Relaxed structures from a DFT study of C on Si's site at the triple Shockley stacking fault (5,3) on (0001) in SiC (P63mc); 4H polytype

They can include metastable forms, forms that only their symmetry keeps from distorting, and reference structures, such as a clean host or a free molecule. Many lattices were held, and may come from another functional. Learned potentials proposed many of the starting structures, and made any amorphous part.

A periodic cell with the fault and a point defect at one site (145 C and 143 Si atoms), relaxed in r2SCAN:
288
Lattice="9.2277 -5.3276 0 0 10.6552 0 -1.538 -0.8879 30.1988" pbc="T T T"
Si 4.615 -2.663 0.002
Si 7.691 -2.664 0
Si 0.001 0 0.002
Si 3.077 0.001 0.002
Si 6.153 0.001 0.002
Si 1.54 2.664 0.002
Si 4.615 2.664 0.002
Si 7.691 2.664 0.002
Si 0.002 5.328 0.002
Si 3.078 5.328 0.002
Si 6.153 5.328 0.002
Si 1.539 7.992 0
C 4.615 -2.663 1.896
C 7.691 -2.664 1.895
C 0.001 0 1.896
C 3.077 0 1.896
C 6.153 0 1.896
C 1.54 2.664 1.896
C 4.615 2.664 1.896
C 7.691 2.664 1.896
C 0.002 5.328 1.896
C 3.078 5.328 1.896
C 6.153 5.328 1.896
C 1.539 7.992 1.895
Si 6.153 -3.552 2.522
Si 1.539 -0.888 2.522
Si 4.615 -0.888 2.522
Si 7.691 -0.888 2.522
Si 0.001 1.776 2.522
Si 3.077 1.776 2.523
Si 6.153 1.776 2.523
Si 1.54 4.44 2.522
Si 4.615 4.44 2.523
Si 7.691 4.44 2.522
Si 0.002 7.104 2.522
Si 3.077 7.104 2.522
C 6.153 -3.552 4.41
C 1.539 -0.888 4.41
C 4.615 -0.888 4.41
C 7.691 -0.888 4.41
C 0.001 1.776 4.41
C 3.077 1.776 4.411
C 6.153 1.776 4.411
C 1.539 4.439 4.41
C 4.615 4.44 4.411
C 7.691 4.439 4.41
C 0.001 7.103 4.41
C 3.077 7.103 4.41
Si 7.69 -4.44 5.043
Si 3.077 -1.776 5.043
Si 6.153 -1.776 5.043
Si 1.539 0.888 5.043
Si 4.615 0.888 5.044
Si 7.691 0.888 5.043
Si 0.001 3.551 5.043
Si 3.077 3.552 5.044
Si 6.153 3.551 5.044
Si 1.539 6.215 5.043
Si 4.615 6.215 5.043
Si 0.001 8.879 5.043
C 7.69 -4.44 6.938
C 3.076 -1.776 6.937
C 6.152 -1.777 6.938
C 1.538 0.887 6.938
C 4.614 0.887 6.938
C 7.69 0.887 6.938
C 0 3.551 6.937
C 3.076 3.551 6.938
C 6.152 3.551 6.938
C 1.538 6.215 6.938
C 4.614 6.215 6.938
C 0 8.879 6.938
Si 6.152 -3.552 7.564
Si 1.538 -0.889 7.564
Si 4.614 -0.889 7.564
Si 7.69 -0.889 7.564
Si 0 1.775 7.564
Si 3.076 1.775 7.564
Si 6.152 1.775 7.564
Si 1.538 4.439 7.564
Si 4.614 4.439 7.564
Si 7.69 4.439 7.564
Si 0 7.103 7.564
Si 3.076 7.103 7.564
C 6.152 -3.552 9.453
C 1.538 -0.889 9.453
C 4.614 -0.889 9.453
C 7.69 -0.889 9.453
C 0 1.775 9.453
C 3.076 1.775 9.452
C 6.152 1.775 9.453
C 1.538 4.439 9.453
C 4.614 4.439 9.453
C 7.689 4.439 9.453
C 0 7.103 9.453
C 3.076 7.103 9.453
Si 4.614 -2.665 10.082
Si 7.69 -2.664 10.082
Si 0 -0.001 10.081
Si 3.076 -0.001 10.08
Si 6.152 -0.001 10.081
Si 1.538 2.663 10.08
Si 4.614 2.663 10.08
Si 7.69 2.663 10.082
Si 0 5.327 10.082
Si 3.076 5.328 10.081
Si 6.152 5.327 10.082
Si 1.538 7.991 10.082
C 4.614 -2.665 11.972
C 7.689 -2.664 11.972
C 0 -0.001 11.969
C 3.076 -0.001 11.969
C 6.153 -0.001 11.969
C 1.538 2.663 11.969
C 4.614 2.663 11.968
C 7.69 2.664 11.972
C -0.001 5.327 11.972
C 3.076 5.328 11.969
C 6.153 5.327 11.972
C 1.538 7.99 11.972
Si 7.691 -4.439 12.6
Si 3.076 -1.776 12.599
Si 6.151 -1.776 12.6
Si 1.537 0.887 12.595
Si 4.615 0.887 12.595
Si 7.689 0.888 12.6
Si 0 3.551 12.599
Si 3.076 3.552 12.595
Si 6.152 3.551 12.599
Si 1.538 6.214 12.6
Si 4.614 6.214 12.6
Si 0.001 8.879 12.6
C 7.692 -4.438 14.491
C 3.076 -1.776 14.488
C 6.149 -1.775 14.491
C 1.538 0.887 14.482
C 4.614 0.887 14.482
C 7.687 0.89 14.491
C 0 3.551 14.488
C 3.076 3.551 14.482
C 6.152 3.551 14.488
C 1.538 6.212 14.491
C 4.614 6.212 14.491
C 0.003 8.88 14.491
Si 6.152 -3.552 15.116
Si 1.543 -0.884 15.119
Si 4.609 -0.884 15.119
Si 7.689 -0.888 15.114
Si 0.006 1.777 15.119
Si 3.076 1.775 15.099
Si 6.146 1.777 15.119
Si 1.539 4.433 15.119
Si 4.613 4.433 15.119
Si 7.691 4.44 15.114
Si 0 7.103 15.116
Si 3.076 7.102 15.114
C 6.152 -3.552 17.005
C 1.547 -0.878 17.012
C 4.606 -0.878 17.012
C 7.691 -0.889 16.999
C 0.014 1.778 17.012
C 3.076 1.776 16.972
C 6.139 1.778 17.012
C 1.543 4.427 17.012
C 4.609 4.427 17.012
C 7.689 4.439 16.999
C 0.001 7.103 17.005
C 3.076 7.105 16.999
Si 4.611 -2.656 17.629
Si 7.699 -2.665 17.629
Si -0.001 -0.001 17.633
Si 6.153 -0.001 17.633
Si 7.682 2.662 17.629
Si 0.006 5.321 17.629
Si 3.076 5.329 17.633
Si 6.147 5.321 17.629
Si 1.542 8 17.629
Si 3.076 0.041 17.656
Si 1.574 2.643 17.657
Si 4.579 2.643 17.657
C 7.722 -2.671 19.518
C 4.605 -2.632 19.518
C -0.01 -0.006 19.521
C 6.162 -0.006 19.521
C 7.658 2.656 19.518
C 0.023 5.304 19.518
C 3.076 5.339 19.521
C 6.129 5.303 19.518
C 1.548 8.023 19.518
C 3.076 0.196 19.583
C 1.709 2.565 19.583
C 4.444 2.565 19.583
Si 6.152 -3.552 20.139
Si 7.699 -0.893 20.143
Si 1.55 -0.839 20.147
Si 4.603 -0.839 20.147
Si 0.049 1.761 20.147
C 3.077 1.775 20.145
Si 6.103 1.761 20.147
Si 1.575 4.405 20.147
Si 4.577 4.405 20.147
Si 7.68 4.434 20.143
Si 0 7.103 20.139
Si 3.076 7.114 20.143
C 3.076 1.776 21.821
C 6.152 -3.552 22.021
C 1.537 -0.889 22.024
C 4.614 -0.889 22.024
C 7.691 -0.889 22.025
C -0.001 1.775 22.024
C 6.152 1.775 22.024
C 1.538 4.44 22.024
C 4.614 4.44 22.024
C 7.688 4.438 22.025
C 0 7.103 22.021
C 3.076 7.105 22.025
Si 7.69 -4.44 22.647
Si 3.076 -1.774 22.649
Si 6.151 -1.776 22.647
Si 1.553 0.896 22.599
Si 4.598 0.897 22.599
Si 7.689 0.887 22.647
Si 3.076 3.534 22.6
Si 0.001 3.551 22.649
Si 6.15 3.55 22.649
Si 1.538 6.215 22.647
Si 4.613 6.215 22.647
Si 0 8.879 22.647
C 7.691 -4.438 24.532
C 3.076 -1.776 24.533
C 6.15 -1.776 24.532
C 1.553 0.896 24.502
C 4.599 0.896 24.502
C 7.689 0.889 24.532
C 3.076 3.534 24.502
C 0 3.551 24.533
C 6.152 3.552 24.533
C 1.537 6.214 24.532
C 4.615 6.214 24.532
C 0.002 8.879 24.532
Si 0.008 0.004 25.149
Si 6.144 0.004 25.149
Si 3.076 5.318 25.149
Si 4.613 -2.665 25.164
Si 7.69 -2.662 25.164
Si 3.076 0.003 25.154
Si 1.541 2.662 25.154
Si 4.612 2.662 25.154
Si 7.69 2.665 25.164
Si -0.001 5.327 25.164
Si 6.154 5.327 25.164
Si 1.539 7.99 25.164
C 0.006 0.003 27.047
C 3.077 0.001 27.05
C 6.148 0.003 27.047
C 1.54 2.663 27.05
C 3.077 5.322 27.047
C 4.614 -2.665 27.056
C 7.69 -2.663 27.056
C 4.614 2.663 27.05
C 7.691 2.665 27.056
C -0.001 5.327 27.056
C 6.154 5.327 27.056
C 1.54 7.99 27.056
Si 7.693 -4.439 27.678
Si 3.077 -1.775 27.68
Si 6.151 -1.774 27.679
Si 1.541 0.889 27.678
Si 4.613 0.889 27.678
Si 7.688 0.888 27.679
Si 3.077 3.55 27.678
Si 0.001 3.551 27.68
Si 6.152 3.551 27.68
Si 1.539 6.213 27.678
Si 4.614 6.213 27.678
Si 0.002 8.881 27.678
C 7.692 -4.44 29.567
C 3.077 -1.775 29.568
C 6.153 -1.774 29.567
C 1.54 0.888 29.567
C 4.615 0.888 29.567
C 7.69 0.888 29.567
C 0.002 3.552 29.568
C 3.077 3.551 29.567
C 6.153 3.552 29.568
C 1.54 6.215 29.567
C 4.615 6.215 29.567
C 0.002 8.881 29.567

A periodic cell with the fault and a point defect at one site (145 C and 143 Si atoms), relaxed in r2SCAN:
288
Lattice="9.2277 -5.3276 0 0 10.6552 0 -1.538 -0.8879 30.1988" pbc="T T T"
Si 4.611 -2.656 0.016
Si 7.699 -2.665 0.016
Si -0.001 -0.001 0.019
Si 3.076 0.041 0.044
Si 6.154 -0.001 0.019
Si 1.574 2.643 0.043
Si 4.579 2.644 0.043
Si 7.682 2.662 0.016
Si 0.006 5.321 0.016
Si 3.076 5.329 0.019
Si 6.147 5.321 0.016
Si 1.541 8 0.016
C 7.723 -2.671 1.905
C 4.605 -2.632 1.905
C -0.009 -0.005 1.907
C 6.162 -0.005 1.907
C 7.658 2.656 1.905
C 0.024 5.304 1.905
C 3.077 5.339 1.907
C 6.129 5.304 1.905
C 1.548 8.023 1.905
C 3.077 0.197 1.97
C 1.709 2.566 1.969
C 4.444 2.566 1.969
Si 6.152 -3.551 2.526
Si 7.7 -0.893 2.529
Si 1.55 -0.838 2.534
Si 4.603 -0.838 2.534
Si 0.049 1.762 2.534
C 3.077 1.776 2.532
Si 6.104 1.762 2.534
Si 1.575 4.405 2.534
Si 4.577 4.405 2.534
Si 7.681 4.435 2.529
Si 0 7.104 2.526
Si 3.077 7.115 2.529
C 3.076 1.776 4.208
C 6.152 -3.552 4.408
C 1.537 -0.888 4.41
C 4.615 -0.888 4.41
C 7.692 -0.889 4.41
C -0.001 1.775 4.41
C 6.153 1.775 4.41
C 1.538 4.441 4.41
C 4.613 4.441 4.41
C 7.688 4.439 4.41
C 0 7.104 4.408
C 3.076 7.106 4.41
Si 7.69 -4.441 5.038
Si 3.076 -1.774 5.038
Si 6.152 -1.775 5.038
Si 1.553 0.897 4.991
Si 4.598 0.897 4.991
Si 7.689 0.887 5.038
Si 3.076 3.534 4.991
Si 0.001 3.551 5.038
Si 6.15 3.551 5.038
Si 1.539 6.216 5.038
Si 4.612 6.216 5.038
Si -0.001 8.881 5.038
C 7.69 -4.44 6.929
C 3.075 -1.778 6.927
C 6.15 -1.775 6.929
C 1.551 0.895 6.899
C 4.599 0.896 6.899
C 7.687 0.888 6.929
C 3.075 3.535 6.899
C -0.002 3.552 6.927
C 6.152 3.552 6.927
C 1.537 6.214 6.929
C 4.613 6.214 6.929
C 0 8.88 6.929
Si 1.54 -0.883 7.542
Si 4.61 -0.883 7.542
Si 0.005 1.776 7.542
Si 3.075 1.775 7.547
Si 6.145 1.776 7.542
Si 1.54 4.434 7.542
Si 4.61 4.434 7.542
Si 6.151 -3.552 7.554
Si 7.688 -0.888 7.553
Si 7.689 4.44 7.553
Si -0.001 7.103 7.554
Si 3.075 7.102 7.554
C 6.151 -3.552 9.44
C 1.537 -0.885 9.433
C 4.613 -0.885 9.433
C 7.69 -0.889 9.44
C 0.002 1.774 9.433
C 3.075 1.775 9.435
C 6.148 1.774 9.433
C 1.54 4.437 9.433
C 4.61 4.437 9.433
C 7.688 4.439 9.44
C -0.001 7.103 9.44
C 3.075 7.104 9.44
Si 4.613 -2.662 10.065
Si 7.691 -2.666 10.065
Si -0.001 0 10.065
Si 3.075 0.001 10.065
Si 6.151 0 10.065
Si 1.538 2.663 10.065
Si 4.612 2.663 10.065
Si 7.687 2.662 10.065
Si 0.001 5.326 10.065
Si 3.075 5.327 10.065
Si 6.149 5.326 10.065
Si 1.537 7.993 10.065
C 4.613 -2.663 11.955
C 7.69 -2.665 11.955
C -0.001 -0.001 11.955
C 3.075 0 11.954
C 6.151 -0.001 11.955
C 1.538 2.663 11.954
C 4.613 2.663 11.954
C 7.688 2.662 11.955
C 0.001 5.326 11.954
C 3.075 5.327 11.955
C 6.15 5.326 11.955
C 1.537 7.992 11.955
Si 7.689 -4.441 12.583
Si 3.075 -1.776 12.583
Si 6.152 -1.776 12.583
Si 1.537 0.887 12.583
Si 4.613 0.887 12.583
Si 7.689 0.887 12.583
Si 0 3.551 12.583
Si 3.075 3.551 12.583
Si 6.15 3.551 12.583
Si 1.538 6.216 12.583
Si 4.613 6.216 12.583
Si -0.001 8.879 12.583
C 7.689 -4.44 14.472
C 3.076 -1.776 14.473
C 6.152 -1.776 14.472
C 1.538 0.888 14.473
C 4.614 0.888 14.473
C 7.69 0.887 14.472
C 0 3.551 14.473
C 3.076 3.551 14.472
C 6.151 3.551 14.473
C 1.538 6.216 14.472
C 4.614 6.216 14.472
C 0 8.879 14.472
Si 6.152 -3.552 15.1
Si 1.538 -0.888 15.1
Si 4.614 -0.888 15.1
Si 7.69 -0.888 15.1
Si 0 1.775 15.1
Si 3.076 1.776 15.1
Si 6.152 1.775 15.1
Si 1.538 4.44 15.1
Si 4.614 4.44 15.1
Si 7.689 4.439 15.1
Si 0 7.103 15.1
Si 3.076 7.103 15.1
C 6.152 -3.552 16.989
C 1.538 -0.888 16.989
C 4.614 -0.888 16.989
C 7.69 -0.888 16.989
C 0 1.776 16.989
C 3.076 1.776 16.989
C 6.152 1.776 16.989
C 1.538 4.44 16.989
C 4.614 4.44 16.989
C 7.69 4.439 16.989
C 0 7.103 16.989
C 3.076 7.103 16.989
Si 4.614 -2.664 17.622
Si 7.69 -2.664 17.622
Si 0 0 17.621
Si 3.076 0 17.621
Si 6.152 0 17.622
Si 1.538 2.664 17.621
Si 4.614 2.664 17.622
Si 7.69 2.664 17.622
Si 0 5.327 17.622
Si 3.076 5.328 17.622
Si 6.152 5.328 17.622
Si 1.538 7.991 17.622
C 4.614 -2.664 19.516
C 7.69 -2.664 19.516
C 0 0 19.516
C 3.076 0 19.515
C 6.152 0 19.516
C 1.538 2.664 19.515
C 4.615 2.664 19.516
C 7.69 2.664 19.516
C 0 5.327 19.516
C 3.076 5.327 19.516
C 6.152 5.328 19.516
C 1.538 7.991 19.516
Si 6.152 -3.552 20.142
Si 1.538 -0.888 20.142
Si 4.614 -0.888 20.142
Si 7.69 -0.888 20.142
Si 0 1.776 20.142
Si 3.076 1.776 20.141
Si 6.152 1.776 20.142
Si 1.538 4.439 20.142
Si 4.614 4.44 20.142
Si 7.69 4.439 20.142
Si 0 7.103 20.142
Si 3.076 7.103 20.142
C 6.151 -3.552 22.031
C 1.538 -0.889 22.03
C 4.614 -0.888 22.031
C 7.689 -0.888 22.031
C 0 1.775 22.03
C 3.076 1.775 22.03
C 6.152 1.776 22.031
C 1.538 4.439 22.031
C 4.614 4.439 22.031
C 7.69 4.439 22.031
C 0 7.102 22.031
C 3.076 7.102 22.031
Si 7.689 -4.44 22.658
Si 3.076 -1.777 22.658
Si 6.151 -1.776 22.66
Si 1.538 0.887 22.657
Si 4.614 0.888 22.658
Si 7.69 0.887 22.66
Si 0 3.551 22.658
Si 3.076 3.551 22.658
Si 6.152 3.551 22.66
Si 1.538 6.215 22.66
Si 4.614 6.215 22.66
Si 0 8.878 22.658
C 7.69 -4.44 24.546
C 3.076 -1.777 24.546
C 6.151 -1.776 24.549
C 1.538 0.888 24.545
C 4.614 0.888 24.546
C 7.69 0.888 24.549
C 0 3.551 24.546
C 3.076 3.551 24.546
C 6.153 3.552 24.549
C 1.538 6.214 24.549
C 4.614 6.215 24.55
C 0 8.879 24.546
Si 4.612 -2.664 25.182
Si 7.69 -2.664 25.18
Si -0.001 -0.001 25.176
Si 3.077 -0.001 25.176
Si 6.151 0.001 25.182
Si 1.538 2.664 25.176
Si 4.614 2.663 25.18
Si 7.692 2.664 25.182
Si 0 5.326 25.182
Si 3.077 5.326 25.182
Si 6.153 5.328 25.182
Si 1.538 7.992 25.18
C 4.611 -2.663 27.078
C 7.69 -2.664 27.074
C 0 0 27.068
C 3.076 0 27.068
C 6.149 0.002 27.077
C 1.538 2.664 27.068
C 4.614 2.664 27.074
C 7.694 2.665 27.077
C 0 5.324 27.077
C 3.077 5.324 27.077
C 6.155 5.33 27.077
C 1.538 7.991 27.074
Si 7.696 -4.438 27.704
Si 3.071 -1.772 27.704
Si 6.151 -1.775 27.698
Si 1.538 0.888 27.685
Si 4.608 0.89 27.704
Si 7.69 0.888 27.701
Si 0.002 3.545 27.704
Si 3.075 3.545 27.704
Si 6.153 3.552 27.698
Si 1.538 6.214 27.698
Si 4.614 6.215 27.701
Si 0.005 8.883 27.704
C 7.703 -4.437 29.597
C 3.068 -1.765 29.597
C 6.153 -1.776 29.583
C 1.539 0.888 29.557
C 4.601 0.891 29.597
C 7.69 0.888 29.589
C 0.005 3.539 29.597
C 3.072 3.539 29.597
C 6.151 3.551 29.583
C 1.538 6.217 29.583
C 4.614 6.216 29.589
C 0.009 8.89 29.597

A periodic cell with the fault and a point defect at one site (145 C and 143 Si atoms), relaxed in r2SCAN:
288
Lattice="9.2277 -5.3276 0 0 10.6552 0 -1.538 -0.8879 30.1988" pbc="T T T"
Si 4.604 -2.657 0.011
Si 7.698 -2.714 0.017
C 0.001 0.001 0.001
Si 3.029 0.019 0.017
Si 6.152 0.001 0.012
Si 1.531 2.613 0.017
Si 4.625 2.671 0.011
Si 7.731 2.696 0.017
Si 0.001 5.316 0.011
Si 3.077 5.328 0.012
Si 6.201 5.347 0.017
Si 1.498 8.024 0.017
C 0.001 0.001 1.698
C 4.612 -2.662 1.9
C 7.685 -2.665 1.899
C 3.078 0.006 1.9
C 6.153 0 1.899
C 1.545 2.663 1.9
C 4.618 2.666 1.9
C 7.695 2.66 1.9
C 0.001 5.325 1.9
C 3.077 5.328 1.899
C 6.151 5.334 1.899
C 1.534 7.988 1.899
Si 6.15 -3.55 2.525
Si 1.524 -0.879 2.468
Si 4.613 -0.885 2.52
Si 7.689 -0.89 2.52
Si 0.001 1.759 2.468
Si 3.08 1.778 2.525
Si 6.156 1.777 2.52
Si 1.54 4.437 2.52
Si 4.617 4.443 2.52
Si 7.705 4.449 2.469
Si 0.001 7.101 2.525
Si 3.074 7.104 2.52
C 6.15 -3.55 4.407
C 1.524 -0.88 4.372
C 4.612 -0.885 4.404
C 7.689 -0.89 4.404
C 0 1.76 4.372
C 3.078 1.777 4.407
C 6.155 1.776 4.404
C 1.539 4.437 4.404
C 4.616 4.442 4.404
C 7.704 4.448 4.372
C 0 7.101 4.407
C 3.073 7.104 4.404
Si 7.692 -4.441 5.024
Si 3.067 -1.771 5.021
Si 6.149 -1.776 5.037
Si 1.535 0.887 5.024
Si 4.615 0.89 5.037
Si 7.691 0.886 5.037
Si 0 3.542 5.021
Si 3.078 3.552 5.037
Si 6.16 3.557 5.021
Si 1.537 6.214 5.037
Si 4.613 6.218 5.037
Si 0 8.882 5.024
C 7.69 -4.44 6.92
C 3.07 -1.773 6.919
C 6.15 -1.776 6.929
C 1.537 0.887 6.92
C 4.614 0.889 6.928
C 7.69 0.886 6.929
C -0.001 3.546 6.919
C 3.077 3.552 6.928
C 6.156 3.555 6.919
C 1.537 6.214 6.929
C 4.612 6.217 6.929
C -0.001 8.88 6.92
Si 1.536 -0.887 7.55
Si 0 1.773 7.55
Si 7.691 4.441 7.55
Si 6.152 -3.552 7.551
Si 4.611 -0.887 7.551
Si 7.69 -0.89 7.551
Si 3.075 1.775 7.551
Si 6.153 1.778 7.551
Si 1.537 4.437 7.551
Si 4.616 4.44 7.551
Si 0 7.104 7.551
Si 3.074 7.105 7.551
C 6.152 -3.552 9.44
C 1.537 -0.888 9.439
C 4.612 -0.888 9.439
C 7.69 -0.889 9.44
C 0 1.775 9.439
C 3.075 1.775 9.44
C 6.152 1.777 9.439
C 1.537 4.439 9.439
C 4.615 4.439 9.439
C 7.69 4.44 9.439
C 0 7.104 9.44
C 3.075 7.105 9.439
Si 4.614 -2.664 10.068
Si 7.69 -2.664 10.068
Si 0 0 10.068
Si 3.075 0 10.068
Si 6.152 0 10.067
Si 1.537 2.663 10.068
Si 4.613 2.664 10.068
Si 7.69 2.664 10.069
Si 0 5.328 10.068
Si 3.076 5.328 10.067
Si 6.152 5.328 10.069
Si 1.538 7.992 10.068
C 4.614 -2.664 11.958
C 7.69 -2.664 11.958
C 0 0 11.958
C 3.076 0 11.958
C 6.152 0 11.957
C 1.538 2.664 11.958
C 4.614 2.664 11.958
C 7.69 2.664 11.958
C 0 5.328 11.958
C 3.076 5.328 11.957
C 6.152 5.328 11.958
C 1.538 7.992 11.958
Si 7.69 -4.439 12.586
Si 3.076 -1.776 12.586
Si 6.152 -1.775 12.586
Si 1.538 0.888 12.586
Si 4.614 0.888 12.586
Si 7.69 0.888 12.586
Si 0 3.552 12.586
Si 3.076 3.552 12.586
Si 6.152 3.552 12.586
Si 1.538 6.216 12.586
Si 4.614 6.216 12.586
Si 0 8.88 12.586
C 7.69 -4.439 14.476
C 3.077 -1.775 14.476
C 6.153 -1.775 14.475
C 1.539 0.889 14.476
C 4.614 0.889 14.475
C 7.69 0.889 14.475
C 0.001 3.553 14.476
C 3.076 3.553 14.475
C 6.152 3.553 14.476
C 1.539 6.216 14.475
C 4.614 6.216 14.475
C 0.001 8.88 14.476
Si 6.152 -3.551 15.103
Si 1.539 -0.887 15.103
Si 4.615 -0.887 15.103
Si 7.69 -0.887 15.103
Si 0.001 1.777 15.103
Si 3.077 1.777 15.103
Si 6.152 1.777 15.103
Si 1.539 4.441 15.103
Si 4.614 4.441 15.103
Si 7.69 4.441 15.103
Si 0.001 7.104 15.103
Si 3.077 7.104 15.103
C 6.153 -3.55 16.992
C 1.539 -0.887 16.992
C 4.615 -0.887 16.992
C 7.691 -0.887 16.992
C 0.001 1.777 16.992
C 3.077 1.777 16.992
C 6.153 1.777 16.992
C 1.539 4.441 16.992
C 4.615 4.441 16.992
C 7.691 4.441 16.992
C 0.001 7.104 16.992
C 3.077 7.105 16.992
Si 4.615 -2.663 17.625
Si 7.691 -2.663 17.625
Si 0.001 0.001 17.624
Si 3.078 0.001 17.625
Si 6.153 0.001 17.625
Si 1.539 2.665 17.625
Si 4.615 2.665 17.625
Si 7.691 2.665 17.624
Si 0.001 5.329 17.625
Si 3.077 5.329 17.625
Si 6.153 5.329 17.624
Si 1.539 7.992 17.625
C 4.615 -2.662 19.52
C 7.691 -2.663 19.519
C 0.002 0.001 19.518
C 3.078 0.001 19.52
C 6.153 0.001 19.52
C 1.54 2.665 19.52
C 4.615 2.665 19.519
C 7.691 2.665 19.518
C 0.001 5.328 19.52
C 3.077 5.329 19.52
C 6.153 5.329 19.518
C 1.539 7.993 19.519
Si 6.153 -3.551 20.145
Si 1.539 -0.887 20.145
Si 4.615 -0.887 20.148
Si 7.691 -0.888 20.146
Si 0.001 1.777 20.145
Si 3.078 1.777 20.146
Si 6.153 1.777 20.145
Si 1.539 4.441 20.148
Si 4.615 4.441 20.145
Si 7.691 4.441 20.143
Si 0.001 7.104 20.145
Si 3.077 7.105 20.146
C 6.152 -3.551 22.033
C 1.538 -0.887 22.033
C 4.614 -0.887 22.038
C 7.69 -0.888 22.034
C 0.001 1.776 22.033
C 3.077 1.777 22.034
C 6.153 1.776 22.033
C 1.538 4.44 22.038
C 4.614 4.44 22.033
C 7.69 4.44 22.031
C 0 7.104 22.033
C 3.076 7.104 22.034
Si 7.69 -4.44 22.659
Si 3.074 -1.776 22.664
Si 6.153 -1.777 22.664
Si 1.539 0.889 22.661
Si 4.615 0.89 22.664
Si 7.69 0.888 22.661
Si -0.001 3.55 22.664
Si 3.079 3.552 22.664
Si 6.153 3.552 22.659
Si 1.538 6.218 22.664
Si 4.614 6.216 22.661
Si 0 8.88 22.659
C 7.69 -4.442 24.546
C 1.539 0.889 24.548
C 7.69 0.887 24.548
C 6.155 3.553 24.546
C 4.613 6.216 24.548
C -0.002 8.881 24.546
C 3.072 -1.775 24.554
C 6.154 -1.779 24.554
C 4.617 0.892 24.554
C -0.002 3.548 24.554
C 3.08 3.552 24.554
C 1.536 6.219 24.554
Si 4.611 -2.663 25.181
Si 7.69 -2.675 25.191
Si 0 0 25.178
Si 3.078 0.003 25.181
Si 6.154 -0.002 25.182
Si 1.541 2.664 25.181
Si 4.624 2.67 25.191
Si 7.69 2.665 25.178
Si -0.001 5.325 25.182
Si 3.075 5.33 25.182
Si 6.153 5.328 25.178
Si 1.528 7.997 25.191
C 4.607 -2.662 27.073
C 7.69 -2.688 27.097
C 0.002 0.002 27.068
C 3.081 0.005 27.073
C 6.154 -0.007 27.073
C 1.545 2.665 27.073
C 4.636 2.676 27.097
C 7.69 2.662 27.068
C -0.002 5.321 27.073
C 3.072 5.333 27.073
C 6.15 5.329 27.068
C 1.516 8.004 27.097
Si 7.69 -4.48 27.726
Si 3.067 -1.77 27.699
Si 6.152 -1.786 27.699
Si 1.541 0.89 27.694
Si 4.623 0.893 27.699
Si 7.69 0.885 27.694
Si 0.001 3.542 27.699
Si 3.085 3.558 27.698
Si 6.187 3.572 27.726
Si 1.529 6.221 27.699
Si 4.611 6.217 27.693
Si -0.034 8.9 27.726
C 7.691 -4.631 29.643
C 3.046 -1.766 29.581
C 6.16 -1.807 29.581
C 1.549 0.894 29.576
C 4.639 0.911 29.581
C 7.691 0.877 29.576
C -0.006 3.521 29.581
C 3.108 3.562 29.581
C 6.319 3.648 29.643
C 1.515 6.238 29.581
C 4.605 6.222 29.576
C -0.166 8.976 29.643
